Relaxed structures: I4/mmm MoSi2(001) on Pnma Ca3SiO(001)

6 cells of MoSi2(001) on 1 of Ca3SiO(001), with [100] along [100]; the film is strained by +3.7% and −2.3% in the plane and +0.2% along its normal. The learned potential PET-MAD placed the film on the substrate, for up to three pairs of terminations. DFT then relaxed up to 6 Å on each side of the interface, with the rest of the substrate held and the rest of the film rigid, and the same atoms of each slab alone.

The interface (42 Ca, 18 Mo, 14 O and 50 Si atoms), relaxed in r2SCAN+rVV10:
124
Lattice="6.6321 0 0 0 9.3745 0 0 0 48" pbc="T T F"
Ca 1.152 0.004 6.781
Ca 1.152 4.689 6.78
Ca 3.467 7.03 7.85
Ca 3.38 2.344 8.03
O 3.128 4.707 7.977
O 3.129 9.352 7.978
Si 0.096 2.345 8.151
Si 0.126 7.03 8.216
Ca 5.114 4.732 9.437
Ca 5.112 9.329 9.437
Ca 1.83 4.803 9.867
Ca 1.83 9.254 9.868
Ca 6.631 2.343 11.167
O 0.003 0.012 11.341
Si 3.334 2.347 11.321
O 0.004 4.675 11.34
Si 3.387 7.031 11.324
Ca 6.562 7.031 11.471
Ca 4.93 0.155 12.926
Ca 4.93 4.532 12.926
Ca 1.614 0.155 13.014
Ca 1.614 4.532 13.014
Ca 3.313 7.031 14.415
O 3.316 0 14.633
Si 6.616 2.344 14.63
O 3.316 4.687 14.633
Si 0.016 7.031 14.636
Ca 3.319 2.344 14.851
Ca 1.702 4.842 16.34
Ca 5.019 4.842 16.252
Ca 1.702 9.219 16.34
Ca 5.019 9.219 16.252
Ca 0.003 2.344 17.741
O 0 0 17.959
Si 3.3 2.344 17.962
O 0 4.687 17.959
Si 3.333 7.031 17.956
Ca 6.629 7.031 18.177
Ca 4.93 0.155 19.578
Ca 4.93 4.532 19.578
Ca 1.614 0.155 19.666
Ca 1.614 4.532 19.666
Ca 3.313 7.031 21.067
O 3.316 0 21.285
Si 6.616 2.344 21.282
O 3.316 4.687 21.285
Si 0.016 7.031 21.288
Ca 3.319 2.344 21.503
Ca 5.019 4.842 22.904
Ca 5.019 9.219 22.904
Ca 1.702 4.842 22.992
Ca 1.702 9.219 22.992
Ca 0.071 2.344 24.428
Si 3.233 2.344 24.474
O 6.609 4.703 24.604
Si 3.325 7.031 24.585
O 6.609 9.359 24.603
Ca 6.612 7.031 24.878
Ca 4.699 0.224 26.052
Ca 4.698 4.463 26.052
Ca 1.506 0.128 26.515
Ca 1.506 4.561 26.517
Si 6.421 2.343 27.701
O 3.36 0.029 27.809
O 3.361 4.662 27.811
Si 0.055 7.034 27.965
Ca 3.092 7.032 28.025
Ca 2.897 2.344 28.612
Ca 5.293 4.767 29.073
Ca 5.291 9.298 29.074
Si 0.336 7.04 30.791
Si 3.985 7.042 30.998
Si 0.628 0.847 31.085
Si 0.63 3.865 31.087
Si 3.783 0.882 31.214
Si 3.78 3.828 31.216
Mo 2.202 5.511 32.29
Mo 5.551 5.47 32.325
Mo 2.201 8.575 32.288
Mo 5.552 8.615 32.324
Mo 2.174 2.355 32.422
Mo 5.514 2.355 32.373
Si 0.54 7.043 33.549
Si 0.552 0.756 33.605
Si 3.86 0.76 33.633
Si 0.552 3.954 33.606
Si 3.859 3.95 33.634
Si 3.892 7.043 33.553
Si 2.199 2.355 34.937
Si 5.527 2.355 34.918
Si 2.204 5.499 34.904
Si 5.53 5.494 34.914
Si 2.204 8.586 34.903
Si 5.53 8.591 34.914
Mo 0.55 0.793 36.211
Mo 3.866 0.793 36.211
Mo 0.55 3.918 36.211
Mo 3.866 3.918 36.211
Mo 0.55 7.043 36.211
Mo 3.866 7.043 36.211
Si 2.208 2.355 37.481
Si 5.524 2.355 37.481
Si 2.208 5.479 37.481
Si 5.524 5.479 37.481
Si 2.208 8.604 37.481
Si 5.524 8.604 37.481
Si 0.549 0.791 38.783
Si 3.865 0.791 38.783
Si 0.549 3.916 38.783
Si 3.865 3.916 38.783
Si 0.549 7.041 38.783
Si 3.865 7.041 38.783
Mo 2.206 2.354 40.035
Mo 5.522 2.354 40.035
Mo 2.206 5.479 40.035
Mo 5.522 5.479 40.035
Mo 2.206 8.604 40.035
Mo 5.522 8.604 40.035
Si 0.55 0.79 41.272
Si 3.866 0.79 41.272
Si 0.55 3.915 41.272
Si 3.866 3.915 41.272
Si 0.55 7.039 41.272
Si 3.866 7.039 41.272

The strained slab of I4/mmm MoSi2(001) alone (18 Mo and 36 Si atoms), relaxed in r2SCAN+rVV10:
54
Lattice="6.6321 0 0 0 9.3745 0 0 0 24" pbc="T T F"
Si 0.526 0.793 6.936
Si 3.842 0.793 6.936
Si 0.526 3.918 6.936
Si 3.842 3.918 6.936
Si 0.526 7.043 6.936
Si 3.842 7.043 6.936
Mo 2.184 2.356 8.128
Mo 5.5 2.356 8.128
Mo 2.184 5.48 8.128
Mo 5.5 5.48 8.128
Mo 2.184 8.605 8.128
Mo 5.5 8.605 8.128
Si 0.526 0.793 9.412
Si 3.842 0.793 9.412
Si 0.526 3.918 9.412
Si 3.842 3.918 9.412
Si 0.526 7.043 9.412
Si 3.842 7.043 9.412
Si 2.183 2.356 10.709
Si 5.499 2.356 10.709
Si 2.183 5.481 10.709
Si 5.499 5.481 10.709
Si 2.183 8.605 10.709
Si 5.499 8.605 10.709
Mo 0.525 0.793 12.004
Mo 3.841 0.793 12.004
Mo 0.525 3.918 12.004
Mo 3.841 3.918 12.004
Mo 0.525 7.043 12.004
Mo 3.841 7.043 12.004
Si 2.183 2.355 13.274
Si 5.5 2.355 13.274
Si 2.183 5.48 13.274
Si 5.5 5.48 13.274
Si 2.183 8.605 13.274
Si 5.5 8.605 13.274
Si 0.525 0.792 14.576
Si 3.841 0.792 14.576
Si 0.525 3.917 14.576
Si 3.841 3.917 14.576
Si 0.525 7.042 14.576
Si 3.841 7.042 14.576
Mo 2.182 2.354 15.827
Mo 5.498 2.354 15.827
Mo 2.182 5.479 15.827
Mo 5.498 5.479 15.827
Mo 2.182 8.604 15.827
Mo 5.498 8.604 15.827
Si 0.526 0.79 17.064
Si 3.842 0.79 17.064
Si 0.526 3.915 17.064
Si 3.842 3.915 17.064
Si 0.526 7.04 17.064
Si 3.842 7.04 17.064

The interface (42 Ca, 18 Mo, 14 O and 50 Si atoms), relaxed in r2SCAN+rVV10:
124
Lattice="6.6321 0 0 0 9.3745 0 0 0 48" pbc="T T F"
Ca 5.509 0.002 6.766
Ca 5.507 4.69 6.764
Ca 3.151 7.032 7.812
Ca 3.257 2.344 8.005
O 3.513 4.712 7.955
O 3.512 9.352 7.957
Si 6.549 2.344 8.149
Si 6.537 7.031 8.206
Ca 1.56 4.731 9.478
Ca 1.562 9.33 9.48
Ca 4.836 4.816 9.82
Ca 4.836 9.242 9.82
Ca 0.013 2.344 11.163
O 6.618 0.011 11.342
Si 3.271 2.345 11.316
O 6.618 4.675 11.343
Si 3.259 7.034 11.325
Ca 0.081 7.031 11.474
Ca 4.93 0.155 12.926
Ca 4.93 4.532 12.926
Ca 1.614 0.155 13.014
Ca 1.614 4.532 13.014
Ca 3.313 7.031 14.416
O 3.316 0 14.633
Si 6.616 2.344 14.63
O 3.316 4.687 14.633
Si 0.016 7.031 14.636
Ca 3.319 2.344 14.851
Ca 1.702 4.842 16.34
Ca 5.019 4.842 16.252
Ca 1.702 9.219 16.34
Ca 5.019 9.219 16.252
Ca 0.003 2.344 17.742
O 0 0 17.959
Si 3.3 2.344 17.962
O 0 4.687 17.959
Si 3.333 7.031 17.956
Ca 6.629 7.031 18.177
Ca 4.93 0.155 19.578
Ca 4.93 4.532 19.578
Ca 1.614 0.155 19.666
Ca 1.614 4.532 19.666
Ca 3.313 7.031 21.068
O 3.316 0 21.285
Si 6.616 2.344 21.282
O 3.316 4.687 21.285
Si 0.016 7.031 21.288
Ca 3.319 2.344 21.503
Ca 5.019 4.842 22.904
Ca 5.019 9.219 22.904
Ca 1.702 4.842 22.992
Ca 1.702 9.219 22.992
Ca 6.566 2.344 24.426
Si 3.404 2.345 24.48
O 0.045 4.701 24.604
Si 3.352 7.031 24.591
O 0.045 9.362 24.602
Ca 0.015 7.032 24.872
Ca 1.924 0.231 26.094
Ca 1.925 4.458 26.094
Ca 5.116 0.129 26.489
Ca 5.116 4.564 26.488
Si 0.211 2.345 27.714
O 3.286 0.03 27.825
O 3.285 4.662 27.827
Si 6.607 7.037 27.94
Ca 3.569 7.034 28.044
Ca 3.756 2.349 28.626
Ca 1.346 4.777 29.094
Ca 1.352 9.294 29.095
Si 6.307 7.045 30.829
Si 2.669 7.047 31.018
Si 6.026 0.854 31.108
Si 6.023 3.871 31.112
Si 2.869 0.886 31.231
Si 2.872 3.839 31.235
Mo 1.103 5.477 32.349
Mo 4.452 5.517 32.312
Mo 1.103 8.621 32.346
Mo 4.453 8.583 32.309
Mo 1.14 2.362 32.393
Mo 4.478 2.361 32.443
Si 6.102 0.763 33.627
Si 6.102 3.96 33.628
Si 2.763 7.05 33.575
Si 6.114 7.05 33.573
Si 2.794 0.767 33.653
Si 2.794 3.957 33.655
Si 1.127 2.362 34.939
Si 1.124 5.5 34.935
Si 4.45 5.505 34.925
Si 1.124 8.598 34.935
Si 4.45 8.593 34.925
Si 4.455 2.362 34.957
Mo 2.788 0.8 36.233
Mo 6.104 0.8 36.233
Mo 2.788 3.924 36.233
Mo 6.104 3.924 36.233
Mo 2.788 7.049 36.233
Mo 6.104 7.049 36.233
Si 1.13 2.361 37.503
Si 4.446 2.361 37.503
Si 1.13 5.486 37.503
Si 4.446 5.486 37.503
Si 1.13 8.611 37.503
Si 4.446 8.611 37.503
Si 2.788 0.798 38.805
Si 6.104 0.798 38.805
Si 2.788 3.923 38.805
Si 6.104 3.923 38.805
Si 2.788 7.048 38.805
Si 6.104 7.048 38.805
Mo 1.129 2.361 40.056
Mo 4.445 2.361 40.056
Mo 1.129 5.486 40.056
Mo 4.445 5.486 40.056
Mo 1.129 8.61 40.056
Mo 4.445 8.61 40.056
Si 2.789 0.797 41.293
Si 6.105 0.797 41.293
Si 2.789 3.921 41.293
Si 6.105 3.921 41.293
Si 2.789 7.046 41.293
Si 6.105 7.046 41.293

The interface (42 Ca, 18 Mo, 14 O and 50 Si atoms), relaxed in r2SCAN+rVV10:
124
Lattice="6.6321 0 0 0 9.3745 0 0 0 48" pbc="T T F"
Ca 5.651 0.018 6.775
Ca 1.009 4.676 6.788
Ca 3.315 7.035 7.852
O 3.633 9.357 7.943
Ca 3.313 2.338 8.01
O 3.01 4.701 7.953
Si 0.01 2.345 8.174
Si 0.014 7.04 8.214
Ca 5.03 4.746 9.471
Ca 1.641 9.314 9.525
Ca 4.912 9.264 9.815
Ca 1.762 4.786 9.856
Ca 0.006 2.345 11.181
Si 3.304 2.343 11.321
Si 3.326 7.037 11.326
O 0.01 0.011 11.36
O 6.614 4.675 11.356
Ca 0.006 7.029 11.494
Ca 4.93 0.155 12.938
Ca 4.93 4.532 12.938
Ca 1.614 0.155 13.026
Ca 1.614 4.532 13.026
Ca 3.313 7.031 14.427
O 3.316 0 14.645
Si 6.616 2.344 14.642
O 3.316 4.687 14.645
Si 0.016 7.031 14.648
Ca 3.319 2.344 14.863
Ca 5.019 4.842 16.264
Ca 5.019 9.219 16.264
Ca 1.702 4.842 16.352
Ca 1.702 9.219 16.352
Ca 0.003 2.344 17.753
O 0 0 17.971
Si 3.3 2.344 17.974
O 0 4.687 17.971
Si 3.333 7.031 17.968
Ca 6.629 7.031 18.189
Ca 4.93 0.155 19.59
Ca 4.93 4.532 19.59
Ca 1.614 0.155 19.678
Ca 1.614 4.532 19.678
Ca 3.313 7.031 21.079
O 3.316 0 21.297
Si 6.616 2.344 21.294
O 3.316 4.687 21.297
Si 0.016 7.031 21.3
Ca 3.319 2.344 21.515
Ca 5.019 4.842 22.916
Ca 5.019 9.219 22.916
Ca 1.702 4.842 23.004
Ca 1.702 9.219 23.004
Ca 6.631 2.345 24.289
Si 3.338 7.043 24.55
Si 3.315 2.33 24.553
O 0.022 0.042 24.654
O 6.618 4.642 24.661
Ca 0.004 7.024 24.875
Ca 4.689 4.544 26.004
Ca 1.891 0.159 26.059
Ca 5.128 0.186 26.595
Ca 1.45 4.465 26.69
Ca 3.314 7.029 27.705
O 3.224 0.05 27.76
O 3.405 4.629 27.751
Si 6.628 7.036 27.848
Ca 3.338 2.329 28.64
Si 0.015 2.346 29.203
Ca 5.027 5.045 29.297
Ca 1.601 9.008 29.313
Si 3.319 7.028 31.009
Si 6.622 7.035 31.081
Si 3.413 0.737 31.234
Si 6.488 0.825 31.216
Si 0.134 3.871 31.218
Si 3.21 3.958 31.229
Mo 1.665 5.504 32.439
Mo 5.046 5.479 32.423
Mo 1.578 8.587 32.426
Mo 4.959 8.565 32.439
Mo 1.654 2.314 32.461
Mo 4.966 2.379 32.462
Si 3.322 0.747 33.705
Si 6.6 0.774 33.725
Si 0.024 3.919 33.725
Si 3.299 3.946 33.704
Si 3.312 7.034 33.66
Si 6.626 7.034 33.7
Si 1.659 2.344 35.021
Si 4.964 2.349 35.021
Si 1.66 5.48 35.025
Si 4.973 5.478 35.02
Si 1.649 8.59 35.02
Si 4.962 8.588 35.025
Mo 3.311 0.784 36.314
Mo 6.627 0.784 36.314
Mo 3.311 3.909 36.314
Mo 6.627 3.909 36.314
Mo 3.311 7.034 36.314
Mo 6.627 7.034 36.314
Si 1.653 2.346 37.585
Si 4.969 2.346 37.585
Si 1.653 5.471 37.585
Si 4.969 5.471 37.585
Si 1.653 8.596 37.585
Si 4.969 8.596 37.585
Si 3.311 0.783 38.887
Si 6.627 0.783 38.887
Si 3.311 3.908 38.887
Si 6.627 3.908 38.887
Si 3.311 7.033 38.887
Si 6.627 7.033 38.887
Mo 1.652 2.345 40.138
Mo 4.968 2.345 40.138
Mo 1.652 5.47 40.138
Mo 4.968 5.47 40.138
Mo 1.652 8.595 40.138
Mo 4.968 8.595 40.138
Si 3.312 0.781 41.375
Si 6.628 0.781 41.375
Si 3.312 3.906 41.375
Si 6.628 3.906 41.375
Si 3.312 7.031 41.375
Si 6.628 7.031 41.375
